Relaxed structures: Fm-3m CaF2(111) on P21/c La2SiO5(010)

10 cells of CaF2(111) on 2 of La2SiO5(010), with [2-31] along [101]; the film is strained by +1.7% and −4.9% in the plane and +1.9% along its normal. The learned potential PET-MAD placed the film on the substrate, for up to three pairs of terminations. DFT then relaxed up to 6 Å on each side of the interface, with the rest of the substrate held and the rest of the film rigid, and the same atoms of each slab alone.

The strained slab of Fm-3m CaF2(111) alone (60 Ca and 120 F atoms), relaxed in r2SCAN+rVV10:
180
Lattice="4.0497 8.7938 0 -9.9737 8.7938 0 0 0 30.72" pbc="T T F"
F 0.887 2.444 6.57
F -2.915 3.323 6.57
F -0.298 5.962 6.57
F -4.1 6.841 6.57
F -7.902 7.72 6.57
F 2.32 8.6 6.57
F -1.482 9.479 6.57
F -5.284 10.358 6.57
F -2.667 12.997 6.57
F -6.469 13.876 6.57
Ca -1.252 1.863 7.403
Ca 1.366 4.502 7.402
Ca -2.437 5.381 7.403
Ca -6.239 6.26 7.403
Ca 0.18 8.019 7.403
Ca -3.622 8.898 7.403
Ca -7.423 9.778 7.403
Ca -1.004 11.536 7.403
Ca -4.806 12.416 7.403
Ca -5.991 15.934 7.404
F -0.768 3.94 8.222
F -4.57 4.819 8.223
F 1.849 6.578 8.223
F -1.953 7.457 8.223
F -5.755 8.336 8.223
F -9.557 9.216 8.223
F 0.664 10.095 8.223
F -3.138 10.975 8.223
F -6.94 11.854 8.222
F -4.323 14.492 8.223
F -1.268 1.803 9.758
F 1.349 4.441 9.758
F -2.453 5.32 9.758
F -6.255 6.2 9.758
F 0.164 7.958 9.758
F -3.638 8.838 9.758
F -7.44 9.717 9.758
F -1.02 11.476 9.758
F -4.822 12.355 9.758
F -6.007 15.873 9.758
Ca -0.786 3.876 10.577
Ca -4.588 4.755 10.577
Ca 1.831 6.513 10.577
Ca -1.971 7.393 10.577
Ca -5.773 8.272 10.577
Ca -9.575 9.152 10.578
Ca 0.646 10.031 10.577
Ca -3.156 10.91 10.577
Ca -6.958 11.79 10.577
Ca -4.34 14.428 10.578
F 0.881 2.431 11.393
F -2.921 3.31 11.393
F -0.303 5.948 11.393
F -4.105 6.828 11.393
F -7.907 7.707 11.393
F 2.314 8.586 11.393
F -1.488 9.466 11.393
F -5.29 10.345 11.393
F -2.673 12.983 11.393
F -6.475 13.863 11.393
F -0.805 3.809 12.946
F -4.607 4.688 12.946
F 1.813 6.447 12.946
F -1.989 7.327 12.946
F -5.792 8.206 12.946
F -9.593 9.085 12.946
F 0.628 9.965 12.946
F -3.174 10.844 12.946
F -6.976 11.723 12.946
F -4.359 14.362 12.946
Ca 0.865 2.37 13.764
Ca -2.937 3.249 13.764
Ca -0.32 5.887 13.764
Ca -4.122 6.767 13.764
Ca -7.924 7.646 13.764
Ca 2.298 8.526 13.764
Ca -1.504 9.405 13.764
Ca -5.306 10.284 13.764
Ca -2.689 12.923 13.764
Ca -6.491 13.802 13.764
F -1.268 1.811 14.583
F 1.349 4.449 14.583
F -2.453 5.328 14.583
F -6.255 6.208 14.583
F 0.164 7.967 14.583
F -3.638 8.846 14.583
F -7.44 9.725 14.583
F -1.021 11.484 14.583
F -4.823 12.364 14.583
F -6.008 15.881 14.583
F 0.858 2.343 16.139
F -2.944 3.223 16.139
F -0.327 5.861 16.139
F -4.129 6.74 16.139
F -7.931 7.62 16.139
F 2.29 8.499 16.139
F -1.512 9.378 16.139
F -5.314 10.258 16.139
F -2.697 12.896 16.139
F -6.499 13.775 16.139
Ca -1.275 1.784 16.957
Ca 1.343 4.422 16.957
Ca -2.459 5.301 16.957
Ca -6.261 6.181 16.957
Ca 0.158 7.939 16.957
Ca -3.644 8.819 16.957
Ca -7.446 9.698 16.957
Ca -1.027 11.457 16.957
Ca -4.829 12.336 16.957
Ca -6.014 15.854 16.957
F -0.791 3.863 17.775
F -4.593 4.742 17.775
F 1.826 6.501 17.775
F -1.976 7.38 17.775
F -5.778 8.26 17.775
F -9.58 9.139 17.775
F 0.642 10.018 17.775
F -3.16 10.898 17.775
F -6.962 11.777 17.775
F -4.345 14.415 17.775
F -1.29 1.717 19.331
F 1.327 4.356 19.331
F -2.475 5.235 19.331
F -6.277 6.114 19.331
F 0.142 7.873 19.331
F -3.66 8.752 19.331
F -7.462 9.632 19.331
F -1.043 11.391 19.331
F -4.845 12.27 19.331
F -6.029 15.788 19.331
Ca -0.809 3.791 20.155
Ca -4.612 4.67 20.155
Ca 1.808 6.429 20.155
Ca -1.994 7.308 20.155
Ca -5.796 8.188 20.155
Ca -9.598 9.067 20.155
Ca 0.623 9.946 20.155
Ca -3.179 10.826 20.155
Ca -6.981 11.705 20.155
Ca -4.364 14.343 20.155
F 0.861 2.348 20.97
F -2.941 3.228 20.97
F -0.323 5.866 20.97
F -4.125 6.745 20.97
F -7.927 7.624 20.97
F 2.294 8.504 20.97
F -1.508 9.383 20.97
F -5.31 10.263 20.97
F -2.693 12.901 20.97
F -6.495 13.78 20.97
F -0.823 3.734 22.507
F -4.625 4.613 22.507
F 1.795 6.372 22.507
F -2.007 7.252 22.507
F -5.809 8.131 22.507
F -9.611 9.01 22.507
F 0.61 9.89 22.507
F -3.192 10.769 22.507
F -6.994 11.648 22.507
F -4.377 14.287 22.507
Ca 0.846 2.291 23.33
Ca -2.956 3.17 23.33
Ca -0.338 5.808 23.33
Ca -4.14 6.688 23.33
Ca -7.942 7.567 23.33
Ca 2.279 8.446 23.33
Ca -1.523 9.326 23.33
Ca -5.325 10.205 23.33
Ca -2.708 12.843 23.33
Ca -6.51 13.723 23.33
F -1.292 1.713 24.176
F 1.325 4.351 24.176
F -2.477 5.231 24.176
F -6.279 6.11 24.176
F 0.14 7.869 24.176
F -3.661 8.748 24.176
F -7.464 9.627 24.176
F -1.044 11.386 24.176
F -4.846 12.266 24.176
F -6.031 15.783 24.176
